Relaxed structures from a DFT study of these cases:
- Fe on Ga's site with added H near the interface of amorphous SiO2 on amorphous InGaZnO4 (model 2)
- Fe on Ga's site near the interface of amorphous SiO2 on amorphous InGaZnO4 (model 2)

They can include metastable forms and reference structures, such as a clean host or a free molecule. Learned potentials proposed many of the starting structures, and made any amorphous part.

A periodic cell (FeGa19HIn20O150Si35Zn20, charge +3, net moment 1 μB), relaxed in r2SCAN:
246
Lattice="11 0 0 0 11 0 0 0 26.7144" pbc="T T T"
In 8.342 5.699 0.027
In 0.02 9.025 0.084
Zn 8.981 1.193 0.21
O 6.953 1.418 0.183
O 3.539 9.067 0.16
O 7.222 3.908 0.55
Zn 10.717 3.512 0.589
O 6.725 6.871 0.75
Zn 5.847 0.099 0.916
O 6.78 9.436 0.928
O 9.685 10.582 1.045
Ga 2.556 10.52 1.087
Zn 2.682 7.57 1.232
O 9.791 7.875 1.368
Zn 2.341 2.598 1.639
O 3.959 6.242 1.707
O 4.217 0.064 1.825
O 9.541 2.408 1.797
O 1.459 9.192 1.833
O 0.998 4.117 1.989
O 1.599 0.879 2.115
O 9.071 5.349 2.07
Zn 10.745 6.496 2.267
In 8.464 9.2 2.283
Zn 10.579 0.775 2.428
In 7.904 3.447 2.586
In 5.732 6.659 2.58
O 3.422 3.3 3.018
O 1.483 6.83 2.967
In 2.85 5.262 3.206
O 6.595 2.063 3.441
O 7.462 7.656 3.477
Ga 4.573 10.278 3.487
O 9.043 10.844 3.519
O 6.776 5.087 3.64
Ga 1.609 8.583 3.641
O 3.522 8.786 3.747
In 0.117 3.622 3.787
Ga 8.516 6.001 3.815
O 6.395 10.213 3.753
Zn 4.78 2.429 3.996
Zn 1.944 0.785 4.113
O 0.243 1.659 4.304
O 9.194 4.05 4.386
O 4.45 6.282 4.434
O 10.064 6.744 4.448
O 3.833 0.639 4.522
Ga 7.296 0.701 4.472
O 0.897 10.017 4.635
O 1.555 4.651 5.129
Zn 6.881 8.684 5.111
Zn 10.152 0.1 5.15
Ga 5.763 5.165 5.313
Ga 3.721 7.744 5.454
O 8.663 1.274 5.625
O 4.584 3.683 5.6
O 1.79 7.806 5.573
O 5.034 9.06 5.977
In 0.234 6.345 6.119
O 8.303 9.549 6.118
O 6.181 0.914 6.234
Ga 2.805 3.692 6.196
O 6.654 6.713 6.17
O 7.108 4.215 6.339
In 9.094 3.237 6.367
Ga 1.114 9.473 6.49
In 4.246 0.134 6.562
O 2.575 1.856 6.58
O 0.042 0.005 6.921
Zn 6.185 2.679 7.108
O 3.965 6.75 7.068
O 9.542 5.288 7.174
Zn 7.885 0.343 7.302
O 10.91 2.992 7.431
Ga 7.69 5.713 7.385
Zn 5.603 7.809 7.441
O 2.696 9.888 7.361
Ga 0.951 1.487 7.474
O 10.858 8.336 7.457
Ga 9.039 8.761 7.573
O 8.041 2.249 8.036
O 2.712 4.206 7.974
O 1.036 6.164 8.199
Ga 2.942 6.021 8.361
O 8.145 7.351 8.402
O 5.241 3.384 8.59
Zn 10.995 4.53 8.624
O 4.441 0.628 8.706
Zn 3.35 2.478 8.742
O 8.428 10.073 8.788
O 5.401 8.564 9.148
O 1.645 1.465 9.203
O 7.122 5.131 9.167
In 3.591 9.665 9.244
Ga 0.622 7.808 9.252
H 5.127 6.428 9.42
O 2.615 7.646 9.638
Ga 8.473 2.792 9.722
O 4.463 5.803 9.773
Ga 8.667 6.123 9.863
O 0.53 9.582 10.022
Fe 5.673 4.18 10.063
O 9.505 4.376 10.133
Zn 9.811 10.585 10.099
In 7.138 8.938 10.214
O 9.758 1.549 10.286
O 10.284 7.07 10.259
Ga 0.526 2.004 10.537
In 5.095 1.17 10.667
O 6.835 2.716 10.662
O 4.078 3.032 10.698
O 1.044 3.778 10.85
Ga 3.674 7.093 11.239
O 7.83 7.115 11.187
O 3.601 10.543 11.209
O 6.368 10.683 11.15
Ga 2.733 3.881 11.62
O 8.786 9.659 11.573
O 5.838 4.794 11.784
In 1.558 10.116 11.75
Zn 10.554 4.639 11.909
O 5.214 7.876 12.035
O 0.923 1.097 12.084
O 2.972 5.641 12.193
In 9.669 7.883 12.27
O 2.593 8.23 12.34
Zn 6.904 3.399 12.667
In 6.684 6.426 12.796
In 7.527 10.929 12.78
O 10.754 6.242 12.882
In 4.213 9.452 13.111
Zn 1.427 6.952 13.245
O 6.147 1.806 13.348
O 2.691 3.301 13.348
O 0.247 9.098 13.277
O 8.117 4.727 13.438
O 10.365 3.462 13.602
O 8.149 7.607 13.839
O 8.983 0.745 13.85
In 0.95 2.092 13.885
O 2.412 10.462 13.857
O 5.716 10.498 14.118
In 3.504 4.976 14.249
O 5.3 6.132 14.417
Si 9.191 4.128 14.547
Si 1.073 9.814 14.498
Si 5.626 1.048 14.712
O 0.156 0.05 15.039
O 2.2 6.403 15.074
Si 9.515 0.021 15.178
O 4.15 1.491 15.19
O 8.854 9.565 15.318
O 8.291 3.073 15.387
Si 8.141 8.125 15.378
O 4.001 8.207 15.442
O 1.665 2.499 15.694
O 9.834 5.076 15.708
Si 5.279 7.19 15.681
O 1.38 8.798 15.699
O 6.561 8.127 15.78
O 6.618 1.217 15.975
Si 2.516 7.705 16.02
Si 3.175 2.376 16.142
O 3.908 3.934 16.146
O 9.194 0.853 16.504
Si 7.994 1.928 16.485
O 8.884 7.291 16.509
O 5.005 6.23 16.94
Si 9.396 5.867 17.069
Si 4.624 4.737 17.44
O 2.627 7.547 17.594
O 3.161 1.887 17.656
O 5.913 3.926 17.867
O 8.21 5.112 17.861
O 7.967 2.477 17.988
O 10.561 6.164 18.139
O 0.747 0.757 18.41
Si 7.398 3.884 18.524
O 3.593 4.814 18.643
Si 2.018 1.74 18.8
Si 2.6 7.918 19.185
O 1.409 3.164 19.252
O 9.858 9.761 19.266
O 3.009 9.45 19.457
Si 10.854 0.031 19.575
Si 10.864 6.54 19.702
O 1.141 7.521 19.716
O 2.895 1.065 19.981
O 3.656 7.026 19.995
O 7.396 3.908 20.126
Si 3.783 5.434 20.149
O 9.93 1.121 20.362
O 9.706 7.413 20.441
O 0.13 5.136 20.482
Si 2.561 10.585 20.538
Si 1.256 3.975 20.649
Si 9.293 8.973 20.618
O 0.964 10.479 20.631
O 5.25 5.21 20.699
O 2.647 4.724 21.037
O 7.702 9.02 20.987
Si 6.506 4.475 21.365
Si 9.389 0.578 21.802
O 0.974 2.858 21.785
O 7.767 0.521 21.905
O 9.821 9.966 21.853
O 3.181 10.459 21.997
O 7.346 5.54 22.213
Si 7.234 9.996 22.226
O 5.917 3.277 22.273
O 5.644 9.863 22.321
O 10.025 1.511 22.955
Si 4.403 10.612 23.016
Si 0.448 2.259 23.177
O 4.87 1.116 23.356
O 9.599 4.966 23.398
O 8.877 7.402 23.409
Si 8.259 5.892 23.493
Si 5.315 2.636 23.604
O 7.816 9.711 23.731
O 1.368 1.207 24.031
O 3.957 3.371 24.181
O 0.468 3.473 24.241
O 0.911 6.018 24.304
Si 8.861 8.675 24.405
O 3.914 9.939 24.401
Si 10.761 4.886 24.488
O 6.446 2.795 24.774
O 3.186 7.37 24.83
O 7.506 5.634 24.876
O 10.273 9.252 24.901
Si 2.037 6.376 25.405
Si 4.002 8.667 25.373
O 5.576 8.291 25.47
Si 1.182 1.256 25.646
Si 3.45 3.526 25.7
O 8.175 8.157 25.819
O 2.74 4.961 25.924
O 10.206 4.901 26.044
O 10.762 1.812 26.212
O 2.356 2.363 26.252
O 1.506 10.798 26.277
Si 6.332 2.874 26.384
Si 6.74 8.215 26.549
O 1.29 7.141 26.634
O 4.729 3.164 26.686

A periodic cell (FeGa19HIn20O150Si35Zn20, charge +3, net moment 1 μB), relaxed in r2SCAN:
246
Lattice="11 0 0 0 11 0 0 0 26.7144" pbc="T T T"
In 8.37 5.718 0.03
In 0.04 9.025 0.072
Zn 9.029 1.179 0.224
O 6.996 1.428 0.201
O 3.557 9.047 0.172
Zn 10.748 3.514 0.566
O 7.247 3.917 0.551
O 6.73 6.875 0.755
Zn 5.871 0.115 0.917
O 6.808 9.45 0.915
Ga 2.575 10.502 1.107
O 9.765 10.582 1.062
Zn 2.684 7.545 1.217
O 9.778 7.88 1.352
Zn 2.36 2.53 1.657
O 3.955 6.202 1.681
O 4.243 0.053 1.829
O 9.584 2.415 1.825
O 1.472 9.168 1.821
O 1.046 4.069 1.969
O 9.098 5.344 2.07
O 1.635 0.834 2.191
Zn 10.719 6.547 2.322
In 8.457 9.196 2.291
Zn 10.578 0.71 2.484
In 7.893 3.422 2.575
In 5.721 6.623 2.572
O 1.488 6.822 2.946
O 3.434 3.241 3.042
In 2.817 5.208 3.142
O 6.617 2.01 3.437
O 7.457 7.616 3.473
Ga 4.594 10.241 3.478
O 8.994 10.811 3.531
O 6.765 5.048 3.627
Ga 1.641 8.579 3.625
In 0.05 3.576 3.708
O 3.554 8.738 3.732
Ga 8.505 5.971 3.816
O 6.406 10.162 3.792
Zn 4.799 2.349 4.007
O 0.155 1.598 4.22
Zn 1.964 0.844 4.296
O 9.168 4.055 4.383
O 4.433 6.21 4.408
O 10.054 6.746 4.436
Ga 7.363 0.653 4.453
O 3.902 0.566 4.572
O 0.908 10.004 4.612
O 1.503 4.637 5.042
Zn 6.915 8.62 5.137
Zn 10.096 0.021 5.182
Ga 5.746 5.117 5.305
Ga 3.72 7.659 5.433
O 4.582 3.613 5.595
O 1.8 7.775 5.551
O 8.663 1.298 5.659
O 5.057 8.938 5.99
Ga 2.762 3.649 6.067
In 0.25 6.297 6.078
O 8.367 9.52 6.092
O 2.306 1.843 6.216
O 6.638 6.682 6.167
O 6.231 0.862 6.282
In 9.038 3.243 6.371
O 7.083 4.199 6.35
Ga 1.094 9.445 6.425
In 4.414 10.922 6.568
O 3.948 6.638 7.038
O 0.022 10.968 6.957
Zn 6.161 2.645 7.095
O 9.522 5.294 7.152
Zn 7.947 0.374 7.325
Ga 0.872 1.535 7.346
O 2.682 9.91 7.263
Ga 7.685 5.716 7.383
O 10.819 2.991 7.472
Zn 5.521 7.666 7.498
O 10.9 8.325 7.465
Ga 9.072 8.746 7.569
O 2.665 4.12 7.847
O 7.993 2.271 8.11
O 1.031 6.091 8.15
Ga 2.948 5.934 8.382
O 8.151 7.363 8.395
O 4.363 0.794 8.637
O 5.293 3.478 8.567
Zn 10.941 4.539 8.62
Zn 3.433 2.616 8.74
O 8.479 10.085 8.777
O 5.565 8.821 9.006
O 1.687 1.425 9.088
O 7.135 5.169 9.174
Ga 0.707 7.747 9.212
In 2.7 10.475 9.219
O 2.581 7.61 9.579
H 4.869 8.549 9.617
Ga 8.549 2.727 9.78
O 4.182 5.682 9.834
Ga 8.701 6.173 9.864
Fe 5.56 4.45 9.951
O 0.76 9.694 9.971
Zn 9.95 10.581 9.99
O 9.929 1.531 10.154
O 9.507 4.402 10.151
O 10.283 7.221 10.216
In 7.243 8.976 10.275
Ga 0.64 2.023 10.522
In 5.154 1.166 10.626
O 4.096 3.02 10.683
O 1.112 3.794 10.803
O 7.247 2.163 11.016
O 3.493 10.733 11.149
Ga 3.611 7.054 11.155
O 7.888 7.157 11.21
O 6.187 10.514 11.34
O 8.891 9.784 11.51
Ga 2.8 3.949 11.622
O 5.937 4.791 11.677
O 5.234 7.842 11.799
Zn 10.61 4.656 11.914
In 1.536 10.104 11.941
O 0.929 1.117 12.082
O 2.955 5.689 12.279
In 9.662 7.943 12.323
O 2.677 8.298 12.308
In 7.689 0.422 12.423
Zn 6.893 3.396 12.66
O 10.816 6.303 12.793
In 6.659 6.447 12.777
In 4.394 9.551 12.832
O 2.677 3.337 13.34
Zn 1.462 7.05 13.281
O 6.112 1.807 13.377
O 8.073 4.743 13.445
O 0.296 9.038 13.411
O 10.349 3.501 13.58
O 9.059 0.787 13.801
O 8.152 7.583 13.833
In 0.947 2.123 13.89
O 2.417 10.477 13.901
O 5.587 10.476 14.186
In 3.429 5.018 14.315
O 5.248 6.207 14.381
Si 9.159 4.136 14.54
Si 1.117 9.848 14.619
Si 5.574 1.006 14.721
Si 9.503 0.03 15.138
O 0.154 0.084 15.058
O 2.152 6.481 15.114
O 4.12 1.548 15.19
O 8.89 9.557 15.261
O 8.274 3.056 15.359
Si 8.145 8.14 15.363
O 4.001 8.218 15.577
O 1.643 2.574 15.696
O 9.803 5.08 15.702
Si 5.278 7.217 15.697
O 6.574 8.138 15.773
O 1.414 8.883 15.858
O 6.576 1.216 15.979
Si 3.152 2.408 16.149
Si 2.524 7.738 16.111
O 3.879 3.969 16.176
O 9.145 0.833 16.471
Si 7.956 1.919 16.465
O 8.894 7.311 16.502
O 5.076 6.207 16.936
Si 9.371 5.877 17.066
Si 4.63 4.748 17.462
O 3.126 1.886 17.652
O 2.616 7.479 17.675
O 8.169 5.125 17.842
O 5.888 3.892 17.899
O 7.972 2.485 17.965
O 10.531 6.149 18.153
O 0.723 0.746 18.422
Si 7.389 3.88 18.515
O 3.595 4.849 18.663
Si 1.995 1.73 18.801
Si 2.575 7.895 19.249
O 1.391 3.156 19.255
O 9.849 9.743 19.284
O 2.989 9.432 19.496
Si 10.837 0.02 19.59
Si 10.837 6.523 19.716
O 1.103 7.518 19.76
O 2.882 1.056 19.977
O 7.406 3.909 20.121
O 3.617 7.016 20.094
Si 3.775 5.423 20.186
O 9.905 1.103 20.38
O 0.121 5.121 20.496
O 9.669 7.389 20.452
Si 9.274 8.954 20.629
Si 2.546 10.586 20.556
Si 1.244 3.957 20.656
O 5.247 5.194 20.723
O 0.948 10.487 20.656
O 7.683 9.011 20.996
O 2.644 4.682 21.056
Si 6.516 4.461 21.365
Si 9.379 0.556 21.822
O 0.956 2.833 21.785
O 7.758 0.507 21.934
O 9.805 9.941 21.869
O 3.169 10.482 22.016
O 7.353 5.526 22.219
Si 7.22 9.982 22.239
O 5.941 3.256 22.275
O 5.629 9.852 22.334
O 10.028 1.479 22.979
Si 4.396 10.611 23.03
Si 0.448 2.237 23.184
O 4.883 1.107 23.381
O 9.613 4.956 23.391
O 8.888 7.388 23.411
Si 8.271 5.877 23.493
Si 5.338 2.627 23.61
O 7.802 9.687 23.744
O 1.384 1.196 24.039
O 3.986 3.371 24.191
O 0.473 3.455 24.243
O 0.935 5.999 24.286
Si 8.868 8.663 24.403
O 3.906 9.936 24.414
Si 10.778 4.877 24.477
O 6.473 2.784 24.778
O 3.21 7.356 24.83
O 7.527 5.616 24.881
O 10.275 9.25 24.897
Si 2.053 6.365 25.393
Si 4.014 8.659 25.378
O 5.592 8.298 25.468
Si 1.212 1.251 25.653
Si 3.476 3.522 25.709
O 8.189 8.136 25.821
O 2.752 4.951 25.925
O 10.225 4.904 26.036
O 10.795 1.811 26.223
O 2.389 2.35 26.263
O 1.535 10.799 26.295
Si 6.363 2.877 26.386
Si 6.753 8.216 26.549
O 1.298 7.139 26.609
O 4.759 3.162 26.694

A periodic cell (FeGa19HIn20O150Si35Zn20, charge +3, net moment 1 μB), relaxed in r2SCAN:
246
Lattice="11 0 0 0 11 0 0 0 26.7144" pbc="T T T"
O 4.738 3.102 -0.003
O 1.292 6.965 0.088
In 10.981 9.126 0.122
Zn 8.957 1.18 0.221
O 6.952 1.368 0.192
O 3.599 9.135 0.151
Zn 10.701 3.442 0.569
O 7.226 3.859 0.572
O 6.655 6.829 0.715
Zn 5.839 0.053 0.93
O 6.802 9.414 0.89
Ga 2.565 10.563 1.112
O 9.694 10.609 1.057
Zn 2.782 7.684 1.206
O 9.903 7.92 1.466
Zn 0.006 6.315 1.642
Zn 2.359 2.623 1.674
O 3.898 6.285 1.748
O 9.535 2.411 1.799
O 1.526 9.158 1.818
O 4.223 0.069 1.852
O 0.972 4.163 1.942
O 9.132 5.393 2.039
O 1.609 0.898 2.132
In 8.5 9.263 2.255
Zn 10.562 0.794 2.46
In 5.713 6.674 2.582
In 7.952 3.478 2.656
O 3.375 3.354 3.095
O 1.21 6.75 3.16
In 2.791 5.339 3.261
O 7.475 7.727 3.357
O 6.616 2.094 3.458
Ga 4.554 10.254 3.515
O 6.827 5.146 3.611
Ga 1.554 8.528 3.628
O 8.978 10.882 3.59
Ga 8.56 6.147 3.665
O 3.48 8.758 3.747
In 0.161 3.593 3.778
O 6.377 10.235 3.753
Zn 4.794 2.447 3.981
Zn 1.94 0.768 4.158
O 0.24 1.631 4.316
O 9.274 4.034 4.4
O 4.445 6.278 4.429
O 3.841 0.65 4.503
Ga 7.31 0.72 4.49
O 0.841 9.961 4.62
O 1.581 4.636 5.147
Zn 6.911 8.734 5.078
Zn 10.11 0.062 5.174
O 9.431 6.725 5.194
Ga 5.818 5.227 5.318
Ga 3.744 7.753 5.482
O 4.7 3.688 5.641
O 1.805 7.775 5.613
O 8.684 1.293 5.693
O 6.649 6.871 5.986
O 5.014 9.107 5.96
O 8.311 9.6 6.142
O 6.207 1.01 6.221
Ga 2.873 3.653 6.162
In 0.344 6.292 6.196
O 7.258 4.414 6.349
In 9.17 3.227 6.446
In 4.291 0.157 6.544
O 2.575 1.825 6.486
Ga 1.113 9.444 6.489
Ga 8.248 6.067 6.634
O 0.034 10.976 6.902
Zn 6.23 2.858 7.102
O 4.048 6.722 7.062
O 9.796 5.172 7.27
O 2.682 9.951 7.316
Zn 7.819 0.356 7.35
Zn 5.674 7.805 7.436
Ga 1.006 1.424 7.462
O 10.953 2.901 7.53
O 10.88 8.323 7.481
Ga 9.055 8.803 7.601
O 2.804 4.154 7.92
O 7.991 2.286 8.083
O 8.217 7.211 8.168
O 1.161 6.139 8.257
Ga 3.053 5.978 8.388
O 4.486 0.648 8.661
Zn 3.379 2.457 8.742
Zn 0.166 4.454 8.719
O 5.352 3.245 8.764
O 8.355 10.04 8.82
O 5.467 8.723 9.045
O 1.728 1.404 9.177
H 6.266 6.145 9.164
In 3.586 9.694 9.198
Ga 0.681 7.798 9.26
O 6.769 5.342 9.362
O 2.649 7.752 9.607
Ga 8.66 6.134 9.716
Ga 8.497 2.668 9.801
O 4.194 5.705 9.887
Fe 5.385 4.311 10.128
O 9.316 4.373 10.137
O 0.517 9.56 10.051
Zn 9.811 10.519 10.061
O 9.858 1.478 10.186
O 10.259 7.079 10.166
In 6.982 8.952 10.413
Ga 0.593 1.974 10.485
In 5.108 1.205 10.621
O 3.978 3.048 10.73
O 0.967 3.821 10.707
O 7.167 2.179 11.035
O 7.859 7.109 11.114
O 3.532 10.65 11.1
Ga 3.694 7.097 11.19
O 6.087 10.574 11.436
Ga 2.632 3.996 11.588
O 8.715 9.744 11.557
O 5.755 4.725 11.832
In 1.571 10.138 11.753
Zn 10.443 4.66 11.873
O 5.3 7.875 11.889
O 0.918 1.13 12.063
O 2.896 5.723 12.234
In 9.647 7.939 12.211
O 2.71 8.306 12.308
In 7.623 0.41 12.489
Zn 6.864 3.379 12.721
O 10.79 6.3 12.741
In 6.691 6.415 12.762
In 4.349 9.6 12.913
Zn 1.441 7.062 13.212
O 2.571 3.373 13.302
O 0.296 9.055 13.282
O 6.104 1.809 13.45
O 8.069 4.736 13.426
O 10.325 3.507 13.563
O 9.055 0.824 13.787
O 8.182 7.555 13.79
O 2.411 10.514 13.798
In 0.903 2.106 13.873
In 3.428 5.017 14.248
O 5.592 10.478 14.263
O 5.256 6.163 14.367
Si 9.148 4.132 14.534
Si 1.111 9.85 14.484
Si 5.565 1.008 14.785
O 0.15 0.069 14.993
Si 9.503 0.033 15.104
O 2.144 6.474 15.051
O 4.099 1.55 15.213
O 8.861 9.571 15.204
O 8.254 3.056 15.348
Si 8.155 8.132 15.31
O 4.008 8.208 15.509
O 1.608 2.556 15.68
O 9.785 5.077 15.698
Si 5.277 7.197 15.658
O 6.585 8.101 15.725
O 1.423 8.889 15.729
O 6.565 1.228 16.043
Si 2.515 7.743 16.025
Si 3.115 2.424 16.139
O 3.841 3.985 16.144
O 9.157 0.832 16.447
Si 7.969 1.92 16.467
O 8.917 7.333 16.467
O 5.05 6.219 16.921
Si 9.359 5.896 17.05
Si 4.619 4.746 17.422
O 2.582 7.507 17.598
O 3.1 1.935 17.654
O 5.891 3.885 17.823
O 8.145 5.165 17.832
O 8.015 2.514 17.957
O 10.515 6.155 18.145
O 0.702 0.781 18.424
Si 7.377 3.896 18.477
O 3.615 4.825 18.653
Si 1.977 1.762 18.8
Si 2.571 7.91 19.173
O 1.37 3.18 19.273
O 9.837 9.772 19.289
O 2.97 9.451 19.426
Si 10.829 0.044 19.593
Si 10.836 6.538 19.7
O 1.116 7.515 19.724
O 2.87 1.074 19.965
O 3.636 7.039 20.002
O 7.35 3.903 20.084
Si 3.772 5.448 20.155
O 9.906 1.121 20.403
O 9.687 7.413 20.45
O 0.098 5.145 20.502
Si 2.547 10.59 20.509
Si 9.287 8.972 20.635
O 0.951 10.493 20.64
Si 1.233 3.995 20.664
O 5.223 5.219 20.754
O 2.626 4.743 21.038
O 7.701 9.012 21.02
Si 6.497 4.457 21.346
Si 9.387 0.566 21.843
O 0.962 2.886 21.817
O 9.821 9.954 21.881
O 7.768 0.502 21.983
O 3.207 10.459 21.951
O 7.384 5.503 22.174
O 5.937 3.258 22.281
Si 7.247 9.968 22.276
O 5.658 9.82 22.366
O 10.033 1.502 22.994
Si 4.402 10.59 22.997
Si 0.452 2.259 23.198
O 4.885 1.085 23.363
O 9.61 4.928 23.425
O 8.889 7.354 23.413
Si 8.262 5.849 23.472
Si 5.338 2.604 23.606
O 7.835 9.659 23.778
O 1.383 1.2 24.038
O 3.976 3.329 24.195
O 0.479 3.458 24.289
O 0.912 6.004 24.391
Si 8.889 8.613 24.422
O 3.864 9.899 24.358
Si 10.761 4.868 24.523
O 6.457 2.758 24.791
O 7.468 5.578 24.832
O 10.306 9.17 24.913
O 3.146 7.355 24.961
O 5.586 8.29 25.433
Si 4.011 8.671 25.367
Si 2.044 6.3 25.501
Si 1.185 1.235 25.649
Si 3.471 3.461 25.712
O 8.196 8.066 25.837
O 2.774 4.894 25.957
O 10.19 4.899 26.084
O 10.756 1.776 26.205
O 2.365 2.319 26.272
O 1.501 10.778 26.293
Si 6.34 2.822 26.402
Si 6.74 8.185 26.53
In 8.26 5.637 26.706

A periodic cell (FeGa19HIn20O150Si35Zn20, charge +3, net moment 1 μB), relaxed in r2SCAN:
246
Lattice="11 0 0 0 11 0 0 0 26.7144" pbc="T T T"
In 8.362 5.717 0.038
In 0.026 9.024 0.09
Zn 9.011 1.198 0.225
O 6.982 1.431 0.182
O 3.541 9.055 0.165
Zn 10.745 3.518 0.589
O 7.241 3.917 0.555
O 6.72 6.868 0.756
Zn 5.859 0.11 0.88
O 6.784 9.44 0.92
Ga 2.564 10.512 1.096
O 9.71 10.585 1.063
Zn 2.686 7.559 1.229
O 9.777 7.876 1.367
Zn 2.361 2.559 1.661
O 3.955 6.218 1.698
O 4.239 0.056 1.803
O 9.578 2.416 1.825
O 1.462 9.182 1.831
O 1.031 4.092 2
O 9.086 5.343 2.087
O 1.619 0.855 2.155
Zn 10.728 6.532 2.314
In 8.45 9.204 2.29
Zn 10.588 0.743 2.467
In 7.912 3.438 2.586
In 5.726 6.63 2.582
O 3.439 3.273 3.043
O 1.482 6.829 2.97
In 2.821 5.231 3.17
O 6.628 2.033 3.432
O 7.463 7.633 3.47
Ga 4.599 10.247 3.454
O 9.036 10.823 3.541
Ga 1.633 8.585 3.637
O 6.774 5.065 3.656
O 3.549 8.751 3.716
In 0.072 3.59 3.76
Ga 8.512 5.989 3.823
O 6.417 10.186 3.759
Zn 4.816 2.389 3.975
Zn 1.956 0.806 4.2
O 0.203 1.623 4.281
O 9.172 4.033 4.414
O 4.44 6.233 4.423
O 3.878 0.608 4.49
Ga 7.333 0.678 4.472
O 10.064 6.724 4.469
O 0.922 10.005 4.642
O 1.549 4.617 5.092
Zn 6.895 8.665 5.12
Zn 10.129 0.056 5.183
Ga 5.75 5.153 5.324
Ga 3.731 7.7 5.438
O 4.629 3.617 5.62
O 1.813 7.782 5.571
O 8.659 1.268 5.673
O 5.027 9.023 5.963
Ga 2.802 3.616 6.112
In 0.284 6.306 6.115
O 6.659 6.752 6.135
O 8.336 9.525 6.118
O 6.192 0.905 6.231
O 2.471 1.784 6.39
In 9.086 3.21 6.407
O 7.103 4.255 6.409
In 4.279 0.078 6.516
Ga 1.123 9.452 6.483
O 0.022 10.961 6.944
O 3.994 6.672 7.041
Zn 6.148 2.684 7.085
O 9.587 5.259 7.152
Zn 7.859 0.339 7.33
Ga 7.792 5.798 7.255
O 2.701 9.905 7.327
Ga 0.942 1.457 7.444
O 10.898 2.961 7.464
Zn 5.551 7.788 7.468
O 10.888 8.306 7.466
Ga 9.071 8.78 7.596
O 2.776 4.108 7.885
O 7.992 2.262 8.098
O 1.092 6.105 8.205
Ga 2.996 5.926 8.359
O 8.235 7.283 8.374
O 4.461 0.659 8.643
Zn 3.364 2.444 8.728
O 5.347 3.229 8.737
Zn 0.062 4.479 8.663
O 8.389 10.052 8.803
O 1.697 1.455 9.148
O 5.449 8.712 9.082
O 6.791 5.382 9.169
Ga 0.711 7.821 9.239
In 3.567 9.699 9.218
H 6.362 6.239 9.32
O 2.639 7.722 9.574
Ga 8.515 2.657 9.798
O 4.174 5.697 9.857
Ga 8.813 6.198 9.855
O 0.576 9.605 10.008
Zn 9.85 10.533 10.046
Fe 5.382 4.31 10.063
O 9.376 4.393 10.095
O 9.888 1.495 10.191
O 10.373 7.12 10.268
In 7.047 8.955 10.363
Ga 0.614 2.002 10.507
In 5.139 1.201 10.591
O 4.019 3.061 10.729
O 1.001 3.836 10.762
O 7.19 2.173 11.033
O 3.545 10.671 11.104
Ga 3.703 7.087 11.174
O 7.879 7.102 11.165
O 6.115 10.562 11.393
O 8.749 9.743 11.547
Ga 2.678 3.998 11.611
O 5.846 4.761 11.728
In 1.578 10.151 11.757
Zn 10.552 4.681 11.931
O 5.302 7.858 11.895
O 0.945 1.145 12.076
O 2.939 5.724 12.257
In 9.669 7.967 12.303
O 2.71 8.311 12.274
In 7.611 0.385 12.51
Zn 6.889 3.392 12.683
O 10.787 6.311 12.84
In 6.694 6.425 12.798
In 4.366 9.594 12.895
Zn 1.467 7.067 13.213
O 2.606 3.376 13.324
O 0.314 9.085 13.291
O 6.112 1.842 13.444
O 8.072 4.746 13.437
O 10.334 3.507 13.585
O 9.052 0.81 13.793
O 8.174 7.581 13.828
O 2.44 10.509 13.803
In 0.924 2.118 13.891
O 5.637 10.5 14.213
In 3.427 5.024 14.293
O 5.266 6.172 14.389
Si 9.154 4.145 14.547
Si 1.134 9.869 14.497
Si 5.585 1.023 14.774
O 0.169 0.092 14.994
Si 9.519 0.044 15.118
O 2.156 6.491 15.075
O 4.116 1.535 15.225
O 8.892 9.576 15.241
O 8.261 3.07 15.361
Si 8.158 8.15 15.352
O 4.016 8.222 15.524
O 1.637 2.567 15.695
O 9.789 5.092 15.709
Si 5.285 7.21 15.682
O 1.431 8.906 15.741
O 6.585 8.127 15.758
O 6.586 1.226 16.034
Si 2.524 7.762 16.049
Si 3.141 2.416 16.159
O 3.873 3.976 16.163
O 9.178 0.854 16.455
Si 7.979 1.932 16.479
O 8.912 7.338 16.501
O 5.057 6.225 16.936
Si 9.369 5.899 17.07
Si 4.63 4.753 17.447
O 2.593 7.54 17.622
O 3.12 1.92 17.67
O 8.159 5.161 17.847
O 5.898 3.899 17.87
O 8.009 2.515 17.972
O 10.529 6.16 18.157
O 0.718 0.775 18.43
Si 7.391 3.902 18.509
O 3.603 4.843 18.656
Si 1.988 1.759 18.815
Si 2.573 7.927 19.204
O 1.382 3.184 19.269
O 9.842 9.772 19.286
O 2.982 9.461 19.475
Si 10.833 0.044 19.595
Si 10.84 6.547 19.715
O 1.111 7.535 19.738
O 2.872 1.08 19.991
O 3.629 7.043 20.027
O 7.386 3.926 20.115
Si 3.776 5.452 20.164
O 9.905 1.127 20.389
O 0.116 5.151 20.508
O 9.678 7.417 20.453
Si 9.276 8.979 20.632
Si 2.542 10.601 20.551
Si 1.243 3.991 20.667
O 5.242 5.232 20.724
O 0.944 10.5 20.654
O 2.641 4.73 21.047
O 7.685 9.03 21.001
Si 6.503 4.481 21.363
Si 9.379 0.578 21.83
O 0.964 2.871 21.803
O 7.758 0.526 21.946
O 9.805 9.963 21.875
O 3.168 10.482 22.01
O 7.351 5.533 22.223
Si 7.221 9.999 22.245
O 5.917 3.277 22.268
O 5.63 9.868 22.335
O 10.029 1.504 22.983
Si 4.392 10.622 23.027
Si 0.45 2.259 23.192
O 4.871 1.121 23.377
O 9.604 4.959 23.408
O 8.883 7.395 23.418
Si 8.264 5.883 23.501
Si 5.322 2.643 23.606
O 7.799 9.696 23.749
O 1.38 1.21 24.042
O 3.968 3.381 24.191
O 0.472 3.468 24.263
O 0.918 6.014 24.303
Si 8.857 8.668 24.412
O 3.907 9.943 24.411
Si 10.768 4.885 24.496
O 6.459 2.804 24.772
O 3.192 7.365 24.829
O 7.517 5.627 24.888
O 10.265 9.255 24.912
Si 2.042 6.374 25.405
Si 4.003 8.665 25.375
O 5.578 8.291 25.469
Si 1.2 1.258 25.656
Si 3.464 3.53 25.71
O 8.177 8.142 25.828
O 2.742 4.959 25.933
O 10.218 4.907 26.055
O 10.783 1.816 26.228
O 2.378 2.359 26.267
O 1.516 10.8 26.289
Si 6.353 2.887 26.382
O 1.293 7.142 26.629
Si 6.739 8.21 26.551
O 4.749 3.171 26.693
